Relaxed structures from a DFT study of Si substituting for Ru at the coincidence interface of RuAl(110) with Si-terminated 3C-SiC(111)

They can include metastable forms and reference structures, such as a clean host or a free molecule. Learned potentials proposed many of the starting structures, and made any amorphous part.

A periodic cell (Al78C80Ru77Si81), relaxed in r2SCAN with the first 66 atoms held:
316
Lattice="-8.9482 8.4365 0 -5.9655 -12.6547 0 -0.5415 -0.1772 22.9711" pbc="T T T"
Si -8.289 -10.577 20.204
Si -5.266 -9.76 20.234
Si -10.53 -8.459 20.198
Si -4.512 -6.818 20.2
Si -12.781 -6.377 20.186
Si -9.772 -5.571 20.23
Si -6.78 -4.674 20.187
Si -14.988 -4.277 20.176
Si -3.815 -3.89 20.176
Si -11.979 -3.455 20.225
Si -9.026 -2.583 20.207
Si -6.049 -1.75 20.206
Si -3.044 -0.958 20.249
Si -11.249 -0.465 20.199
Si -8.294 0.38 20.213
Si -5.274 1.254 20.211
Si -10.504 2.497 20.154
Si -7.533 3.328 20.23
Si -9.776 5.386 20.202
Si -7.515 -7.658 20.253
C -7.003 -9.369 20.807
C -9.242 -7.257 20.842
C -3.278 -5.556 20.793
C -11.516 -5.171 20.834
C -8.513 -4.281 20.769
C -5.529 -3.414 20.829
C -2.553 -2.675 20.818
C -10.742 -2.168 20.755
C -12.961 -0.067 20.777
C -10.011 0.809 20.804
C -7.011 1.589 20.839
C -9.258 3.713 20.79
C -6.299 4.602 20.774
C -8.579 6.693 20.828
C -6.235 -6.356 20.936
C -13.73 -3.068 20.883
C -7.768 -1.312 20.882
C -4.812 -0.457 20.858
C -1.851 0.372 20.894
C -4.04 2.533 20.858
Ru -6.372 -0.106 22.499
Ru -6.388 -4.475 22.636
Ru -15.377 -4.432 22.608
Ru -3.488 -0.151 22.619
Ru -9.481 -8.559 22.699
Ru -6.478 -8.618 22.744
Ru -3.326 -4.41 22.695
Ru -9.369 -4.341 22.678
Ru -9.439 -0.077 22.74
Al -11.008 1.851 22.734
Al -10.937 -6.439 22.801
Ru -12.351 -4.352 22.76
Al -4.968 -2.362 22.795
Al -2.024 -2.256 22.817
Al -10.909 -2.214 22.808
Al -7.884 -2.237 22.832
Al -7.847 1.945 22.787
Ru -6.439 4.141 22.818
Al -7.944 6.161 22.79
Al -7.885 -10.7 22.891
Al -7.975 -6.51 22.857
Al -4.991 -6.472 22.894
Al -13.923 -2.303 22.874
Ru -12.575 -0.149 22.872
Al -4.851 2.02 22.853
Ru -9.382 3.953 22.886
Al -7.372 -4.189 1.831
Al -4.39 -4.208 1.834
Ru -5.88 -2.089 1.832
Ru -8.902 2.175 1.821
Ru -8.885 6.314 1.836
Ru -5.908 -10.551 1.905
Al -10.322 -8.417 1.907
Al -7.416 -8.412 1.863
Ru -11.861 -6.312 1.897
Ru -8.9 -6.276 1.887
Ru -5.917 -6.308 1.929
Al -13.36 -4.208 1.899
Al -10.405 -4.175 1.91
Ru -11.873 -2.062 1.884
Ru -8.869 -2.09 1.85
Ru -2.932 -2.068 1.858
Al -10.331 0.016 1.907
Al -7.377 0.025 1.863
Al -4.423 0.016 1.852
Al -1.4 -0.004 1.886
Ru -11.866 2.099 1.905
Ru -5.879 2.123 1.855
Ru -2.897 2.093 1.906
Al -4.476 -8.424 1.986
Al -10.452 4.248 1.953
Al -7.354 4.24 1.991
Al -7.373 -10.55 4.03
Ru -8.867 -8.434 3.99
Ru -5.927 -8.431 4.019
Al -10.377 -6.316 4.01
Al -7.402 -6.308 4.012
Al -4.408 -6.323 4.038
Ru -14.853 -4.226 3.99
Ru -11.88 -4.209 3.998
Ru -8.882 -4.2 3.966
Ru -5.889 -4.199 3.955
Ru -2.944 -4.209 4.001
Al -13.377 -2.095 4.01
Al -10.374 -2.088 3.977
Al -7.391 -2.089 3.967
Al -4.385 -2.09 3.982
Al -1.435 -2.106 3.999
Ru -11.861 0.021 4.023
Ru -8.879 0.031 3.982
Ru -5.899 0.012 3.964
Ru -2.912 0.006 3.988
Al -10.369 2.124 4.021
Al -7.415 2.125 3.98
Al -4.407 2.114 4.007
Ru -8.905 4.225 4.006
Ru -5.883 4.222 3.998
Al -7.407 6.325 3.998
Al -7.403 -4.205 6.046
Ru -5.865 -2.108 6.049
Al -10.368 -8.435 6.078
Al -7.383 -8.435 6.113
Al -4.422 -8.414 6.117
Ru -11.888 -6.318 6.104
Ru -8.876 -6.31 6.104
Ru -5.907 -6.319 6.136
Al -13.386 -4.214 6.095
Al -10.369 -4.208 6.065
Al -4.4 -4.222 6.103
Ru -11.893 -2.082 6.087
Ru -8.9 -2.09 6.079
Al -10.363 0.02 6.128
Al -7.411 0.002 6.091
Al -4.399 0.001 6.08
Al -1.427 -0.004 6.116
Ru -5.927 2.106 6.084
Ru -2.902 2.094 6.109
Al -10.388 4.214 6.119
Al -7.411 4.217 6.069
Ru -8.904 6.32 6.137
Ru -5.896 -10.54 6.16
Ru -2.907 -2.111 6.158
Ru -11.862 2.125 6.158
Ru -8.891 2.108 6.162
Al -7.336 -2.115 8.009
Al -10.46 -2.093 8.097
Al -4.437 2.099 8.1
Ru -5.933 4.228 8.146
Ru -8.876 -8.455 8.171
Al -7.429 -6.357 8.244
Al -10.35 -6.331 8.15
Ru -5.939 -4.259 8.169
Ru -14.856 -4.241 8.236
Ru -11.864 -4.212 8.153
Ru -8.894 -4.147 8.222
Ru -5.899 -0.017 8.165
Al -7.393 2.097 8.25
Ru -8.875 4.237 8.239
Al -7.385 -10.569 8.251
Ru -5.894 -8.4 8.256
Al -4.418 -6.311 8.288
Ru -2.917 -4.199 8.278
Al -13.314 -2.086 8.261
Al -4.439 -2.141 8.25
Al -1.424 -2.11 8.336
Ru -2.938 -0.055 8.252
Ru -11.874 0.063 8.26
Al -10.349 2.129 8.307
Al -7.416 6.345 8.261
Ru -8.889 -0.092 8.351
Al -10.402 -8.419 10.1
Al -7.425 -8.546 10.196
Al -7.418 -4.367 10.151
Al -10.424 -4.283 10.152
Al -4.558 -4.187 10.153
Al -13.249 -4.147 10.171
Si -8.813 -2.14 10.167
Al -1.471 0.041 10.248
Al -10.267 4.218 10.224
Al -7.365 4.224 10.197
Al -4.414 -8.453 10.281
Ru -11.869 -6.353 10.331
Ru -6.171 -2.145 10.282
Al -4.473 -0.16 10.265
Al -7.242 0.108 10.253
Al -10.49 0.204 10.28
Ru -5.704 2.092 10.326
Ru -2.989 2.081 10.333
Ru -5.819 -10.565 10.371
Ru -9.013 -6.331 10.388
Ru -11.649 -2.091 10.437
Ru -8.77 2.066 10.557
Ru -11.981 2.261 10.669
Ru -6.051 -6.372 10.812
Ru -2.953 -2.287 10.83
Ru -8.847 6.497 10.75
Si -10.409 2.424 12.545
Si -8.304 -10.529 12.599
Si -5.37 -9.762 12.59
Si -7.586 -7.572 12.641
Si -4.503 -6.824 12.614
Si -12.729 -6.376 12.557
Si -9.755 -5.5 12.566
Si -15.002 -4.182 12.61
Si -11.979 -3.298 12.612
Si -6.071 -1.656 12.584
Si -5.356 1.34 12.624
Si -7.616 3.264 12.625
Si -10.578 -8.487 12.661
Si -6.764 -4.606 12.651
Si -3.847 -3.775 12.655
Si -9.028 -2.485 12.694
Si -3.123 -0.769 12.693
Si -11.314 -0.55 12.664
Si -8.333 0.532 12.67
Si -9.803 5.445 12.67
C -3.282 -5.499 13.143
C -6.287 -6.336 13.199
C -11.502 -5.052 13.207
C -8.517 -4.21 13.242
C -2.583 -2.511 13.21
C -8.518 6.734 13.169
C -7.073 -9.269 13.284
C -9.317 -7.197 13.275
C -5.543 -3.363 13.305
C -13.736 -2.98 13.299
C -7.795 -1.218 13.274
C -4.845 -0.379 13.285
C -13.04 -0.071 13.278
C -1.82 0.43 13.281
C -10.078 0.764 13.334
C -4.064 2.523 13.344
C -9.321 3.773 13.309
C -6.35 4.585 13.26
C -10.724 -2.15 13.401
C -7.053 1.673 13.402
Si -6.285 -6.362 15.147
Si -3.301 -5.532 15.113
Si -11.515 -5.085 15.127
Si -8.537 6.713 15.131
Si -7.06 -9.292 15.169
Si -9.293 -7.201 15.173
Si -8.529 -4.23 15.158
Si -5.553 -3.389 15.175
Si -13.754 -2.983 15.171
Si -2.597 -2.541 15.162
Si -10.754 -2.145 15.239
Si -7.793 -1.261 15.174
Si -4.826 -0.411 15.173
Si -13.022 -0.053 15.165
Si -1.826 0.413 15.171
Si -10.044 0.791 15.196
Si -7.048 1.671 15.23
Si -4.061 2.516 15.208
Si -9.303 3.763 15.175
Si -6.318 4.599 15.155
C -5.036 -5.103 15.742
C -6.543 -10.989 15.791
C -8.776 -8.877 15.826
C -5.798 -8.047 15.789
C -11.032 -6.778 15.77
C -8.022 -5.937 15.761
C -13.261 -4.687 15.762
C -10.261 -3.851 15.814
C -7.282 -2.971 15.789
C -4.311 -2.118 15.786
C -12.506 -1.733 15.812
C -1.327 -1.301 15.758
C -9.514 -0.879 15.837
C -6.543 -0.024 15.835
C -3.554 0.815 15.818
C -11.782 1.226 15.775
C -8.801 2.074 15.81
C -5.797 2.932 15.828
C -11.044 4.192 15.753
C -8.05 5.027 15.775
Si -6.543 -10.995 17.682
Si -8.776 -8.88 17.71
Si -5.79 -8.06 17.696
Si -11.027 -6.789 17.673
Si -8.024 -5.951 17.681
Si -5.042 -5.114 17.655
Si -13.258 -4.687 17.666
Si -10.266 -3.85 17.704
Si -7.284 -2.986 17.682
Si -4.308 -2.143 17.686
Si -12.502 -1.734 17.697
Si -1.328 -1.316 17.679
Si -9.518 -0.88 17.703
Si -6.541 -0.028 17.712
Si -3.556 0.809 17.704
Si -11.77 1.216 17.671
Si -8.783 2.064 17.689
Si -5.793 2.93 17.699
Si -11.033 4.175 17.662
Si -8.043 5.011 17.677
C -8.273 -10.588 18.32
C -5.284 -9.764 18.318
C -10.512 -8.466 18.304
C -7.509 -7.625 18.335
C -4.549 -6.794 18.303
C -12.772 -6.374 18.291
C -9.765 -5.547 18.317
C -6.77 -4.69 18.284
C -15.003 -4.261 18.289
C -3.815 -3.843 18.277
C -12.012 -3.439 18.311
C -9.005 -2.578 18.314
C -6.036 -1.726 18.32
C -3.061 -0.893 18.335
C -11.253 -0.467 18.293
C -8.274 0.376 18.325
C -5.282 1.236 18.327
C -10.524 2.48 18.273
C -7.531 3.316 18.314
C -9.778 5.427 18.288

A periodic cell (Al78C80Ru77Si81), relaxed in r2SCAN with the first 66 atoms held:
316
Lattice="-8.9482 8.4365 0 -5.9655 -12.6547 0 -0.5415 -0.1772 22.9711" pbc="T T T"
Si -8.289 -10.577 20.204
Si -5.266 -9.76 20.234
Si -10.53 -8.459 20.198
Si -4.512 -6.818 20.2
Si -12.781 -6.377 20.186
Si -9.772 -5.571 20.23
Si -6.78 -4.674 20.187
Si -14.988 -4.277 20.176
Si -3.815 -3.89 20.176
Si -11.979 -3.455 20.225
Si -9.026 -2.583 20.207
Si -6.049 -1.75 20.206
Si -3.044 -0.958 20.249
Si -11.249 -0.465 20.199
Si -8.294 0.38 20.213
Si -5.274 1.254 20.211
Si -10.504 2.497 20.154
Si -7.533 3.328 20.23
Si -9.776 5.386 20.202
Si -7.515 -7.658 20.253
C -7.003 -9.369 20.807
C -9.242 -7.257 20.842
C -3.278 -5.556 20.793
C -11.516 -5.171 20.834
C -8.513 -4.281 20.769
C -5.529 -3.414 20.829
C -2.553 -2.675 20.818
C -10.742 -2.168 20.755
C -12.961 -0.067 20.777
C -10.011 0.809 20.804
C -7.011 1.589 20.839
C -9.258 3.713 20.79
C -6.299 4.602 20.774
C -8.579 6.693 20.828
C -6.235 -6.356 20.936
C -13.73 -3.068 20.883
C -7.768 -1.312 20.882
C -4.812 -0.457 20.858
C -1.851 0.372 20.894
C -4.04 2.533 20.858
Ru -6.372 -0.106 22.499
Ru -6.388 -4.475 22.636
Ru -15.377 -4.432 22.608
Ru -3.488 -0.151 22.619
Ru -9.481 -8.559 22.699
Ru -6.478 -8.618 22.744
Ru -3.326 -4.41 22.695
Ru -9.369 -4.341 22.678
Ru -9.439 -0.077 22.74
Al -11.008 1.851 22.734
Al -10.937 -6.439 22.801
Ru -12.351 -4.352 22.76
Al -4.968 -2.362 22.795
Al -2.024 -2.256 22.817
Al -10.909 -2.214 22.808
Al -7.884 -2.237 22.832
Al -7.847 1.945 22.787
Ru -6.439 4.141 22.818
Al -7.944 6.161 22.79
Al -7.885 -10.7 22.891
Al -7.975 -6.51 22.857
Al -4.991 -6.472 22.894
Al -13.923 -2.303 22.874
Ru -12.575 -0.149 22.872
Al -4.851 2.02 22.853
Ru -9.382 3.953 22.886
Al -7.358 -4.179 1.827
Al -4.376 -4.199 1.836
Ru -5.87 -2.079 1.834
Ru -8.887 2.182 1.822
Ru -8.877 6.326 1.828
Ru -5.896 -10.544 1.91
Al -10.31 -8.41 1.907
Al -7.404 -8.408 1.863
Ru -11.849 -6.302 1.887
Ru -8.889 -6.267 1.88
Ru -5.906 -6.3 1.922
Al -13.348 -4.199 1.899
Al -10.391 -4.166 1.91
Ru -11.863 -2.055 1.884
Ru -8.859 -2.081 1.856
Ru -2.922 -2.058 1.863
Al -10.317 0.022 1.909
Al -7.362 0.031 1.859
Al -4.407 0.022 1.854
Al -1.387 0.005 1.888
Ru -11.851 2.106 1.892
Ru -5.867 2.13 1.855
Ru -2.885 2.099 1.905
Al -4.466 -8.418 1.986
Al -7.34 4.248 1.989
Al -10.439 4.258 1.952
Al -7.355 -10.535 4.043
Ru -8.843 -8.426 3.987
Ru -5.902 -8.42 4.021
Al -10.354 -6.297 3.986
Al -7.383 -6.295 3.989
Al -4.361 -6.303 3.999
Ru -14.824 -4.201 3.996
Ru -11.86 -4.189 3.994
Ru -8.85 -4.171 3.963
Ru -5.868 -4.181 3.958
Ru -2.914 -4.185 3.999
Al -13.336 -2.077 4.032
Al -10.358 -2.072 3.992
Al -7.359 -2.07 3.981
Al -4.379 -2.071 3.996
Al -1.396 -2.085 3.994
Ru -11.836 0.036 4.014
Ru -8.851 0.042 3.978
Ru -5.875 0.029 3.959
Ru -2.881 0.018 3.991
Al -10.342 2.141 4.001
Al -7.385 2.141 3.982
Al -4.378 2.127 4.013
Ru -8.876 4.242 4.003
Ru -5.859 4.236 3.998
Al -7.4 6.344 3.964
Ru -11.894 -6.292 6.043
Al -10.332 -8.414 6.084
Al -7.353 -8.419 6.116
Al -4.373 -8.406 6.118
Ru -8.848 -6.3 6.061
Ru -5.831 -6.301 6.065
Al -13.341 -4.17 6.114
Al -10.335 -4.187 6.051
Al -7.366 -4.188 6.06
Al -4.361 -4.187 6.101
Ru -11.828 -2.066 6.139
Ru -8.863 -2.08 6.095
Ru -5.858 -2.09 6.094
Ru -2.858 -2.087 6.132
Al -10.342 0.037 6.104
Al -7.362 0.03 6.077
Al -4.366 0.02 6.068
Al -1.374 0.025 6.122
Ru -5.879 2.133 6.092
Ru -2.876 2.125 6.139
Ru -11.814 2.155 6.133
Ru -8.86 2.154 6.134
Al -7.366 4.232 6.088
Al -10.341 4.251 6.123
Ru -8.842 6.346 6.144
Ru -5.855 -10.515 6.166
Al -10.426 -6.311 7.993
Al -7.264 -6.303 8.045
Al -7.377 -2.078 8.132
Ru -5.831 0.012 8.143
Al -7.335 -10.546 8.235
Ru -8.824 -8.312 8.236
Al -4.365 -6.282 8.227
Ru -8.859 -4.282 8.219
Ru -11.779 -4.186 8.18
Ru -5.878 -4.223 8.178
Al -4.345 -2.11 8.206
Al -10.342 -2.03 8.239
Ru -2.877 -0.033 8.234
Ru -8.847 0.064 8.201
Al -7.349 2.148 8.229
Al -4.393 2.13 8.155
Ru -5.864 4.264 8.191
Ru -5.861 -8.373 8.267
Ru -14.786 -4.248 8.266
Ru -2.859 -4.179 8.274
Al -13.277 -2.069 8.269
Al -1.37 -2.092 8.319
Ru -11.843 0.104 8.252
Al -10.322 2.168 8.299
Ru -8.814 4.291 8.258
Al -7.299 6.377 8.302
Si -8.85 -6.304 9.98
Al -4.47 -4.16 10.136
Al -10.329 -8.56 10.152
Al -13.123 -4.148 10.207
Al -7.375 -4.056 10.154
Al -10.325 -3.975 10.23
Ru -5.896 -2.058 10.245
Al -10.368 0.099 10.233
Al -7.263 0.053 10.178
Al -10.225 4.206 10.228
Al -7.286 4.295 10.222
Al -7.33 -8.64 10.253
Al -4.404 -8.428 10.288
Ru -8.807 -2.03 10.31
Al -4.388 -0.049 10.266
Al -1.423 0.02 10.253
Ru -5.79 2.083 10.341
Ru -2.888 2.077 10.297
Ru -5.799 -10.591 10.364
Ru -11.286 -6.285 10.452
Ru -11.794 -2.003 10.474
Ru -8.782 2.09 10.529
Ru -12.063 2.23 10.673
Ru -6.38 -6.319 10.845
Ru -8.651 6.559 10.832
Ru -2.816 -2.3 10.868
Si -10.425 2.406 12.527
Si -8.359 -10.53 12.6
Si -5.4 -9.776 12.596
Si -4.544 -6.833 12.612
Si -12.715 -6.361 12.558
Si -9.946 -5.549 12.603
Si -15.026 -4.189 12.647
Si -3.875 -3.783 12.643
Si -9.086 -2.543 12.614
Si -6.092 -1.656 12.562
Si -11.352 -0.583 12.636
Si -8.363 0.482 12.645
Si -5.386 1.328 12.624
Si -7.625 3.258 12.619
Si -10.608 -8.483 12.666
Si -7.604 -7.611 12.719
Si -6.847 -4.644 12.679
Si -12.041 -3.29 12.664
Si -3.139 -0.769 12.703
Si -9.826 5.439 12.664
C -3.305 -5.509 13.122
C -6.304 -6.354 13.216
C -8.608 -4.28 13.223
C -2.614 -2.519 13.211
C -8.552 6.72 13.181
C -7.102 -9.297 13.314
C -9.338 -7.203 13.274
C -11.602 -5.034 13.318
C -5.594 -3.385 13.268
C -13.787 -2.978 13.336
C -7.822 -1.258 13.251
C -4.865 -0.39 13.285
C -13.077 -0.077 13.28
C -1.848 0.43 13.293
C -10.107 0.742 13.302
C -9.341 3.761 13.291
C -6.374 4.586 13.268
C -10.758 -2.165 13.416
C -7.092 1.649 13.386
C -4.106 2.516 13.352
Si -3.321 -5.543 15.101
Si -8.58 -4.264 15.147
Si -8.556 6.704 15.136
Si -7.086 -9.308 15.19
Si -9.318 -7.212 15.177
Si -6.315 -6.372 15.169
Si -11.564 -5.08 15.186
Si -5.584 -3.4 15.153
Si -13.789 -2.985 15.2
Si -2.614 -2.549 15.156
Si -10.782 -2.154 15.241
Si -7.82 -1.281 15.154
Si -4.847 -0.421 15.17
Si -13.049 -0.059 15.165
Si -1.851 0.407 15.18
Si -10.065 0.777 15.174
Si -7.076 1.655 15.22
Si -4.093 2.505 15.21
Si -9.321 3.752 15.164
Si -6.344 4.591 15.158
C -5.057 -5.11 15.732
C -11.063 4.182 15.743
C -6.573 -10.998 15.816
C -8.805 -8.888 15.832
C -5.823 -8.056 15.801
C -11.057 -6.787 15.782
C -8.049 -5.952 15.776
C -13.304 -4.69 15.799
C -10.29 -3.856 15.836
C -7.317 -2.995 15.765
C -4.335 -2.133 15.773
C -12.532 -1.736 15.822
C -1.348 -1.31 15.76
C -9.534 -0.888 15.829
C -6.567 -0.04 15.826
C -3.579 0.805 15.822
C -11.801 1.217 15.766
C -8.825 2.062 15.8
C -5.827 2.92 15.827
C -8.073 5.017 15.778
Si -6.561 -10.999 17.696
Si -8.794 -8.887 17.713
Si -5.805 -8.065 17.703
Si -11.042 -6.796 17.679
Si -8.04 -5.957 17.688
Si -5.054 -5.117 17.651
Si -13.281 -4.69 17.684
Si -10.279 -3.852 17.715
Si -7.302 -2.996 17.67
Si -4.323 -2.151 17.678
Si -12.516 -1.736 17.702
Si -1.343 -1.322 17.68
Si -9.529 -0.884 17.697
Si -6.556 -0.036 17.705
Si -3.572 0.803 17.706
Si -11.78 1.211 17.664
Si -8.797 2.058 17.683
Si -5.811 2.922 17.698
Si -11.045 4.169 17.656
Si -8.057 5.005 17.678
C -8.29 -10.593 18.326
C -5.297 -9.767 18.325
C -10.528 -8.473 18.307
C -7.523 -7.632 18.34
C -4.559 -6.797 18.301
C -12.786 -6.379 18.297
C -9.779 -5.551 18.323
C -6.781 -4.696 18.283
C -15.022 -4.265 18.301
C -3.825 -3.848 18.274
C -12.027 -3.442 18.318
C -9.015 -2.58 18.315
C -6.05 -1.736 18.313
C -3.075 -0.9 18.333
C -11.263 -0.47 18.292
C -8.285 0.371 18.323
C -5.297 1.229 18.326
C -10.535 2.476 18.27
C -7.545 3.31 18.314
C -9.791 5.422 18.289
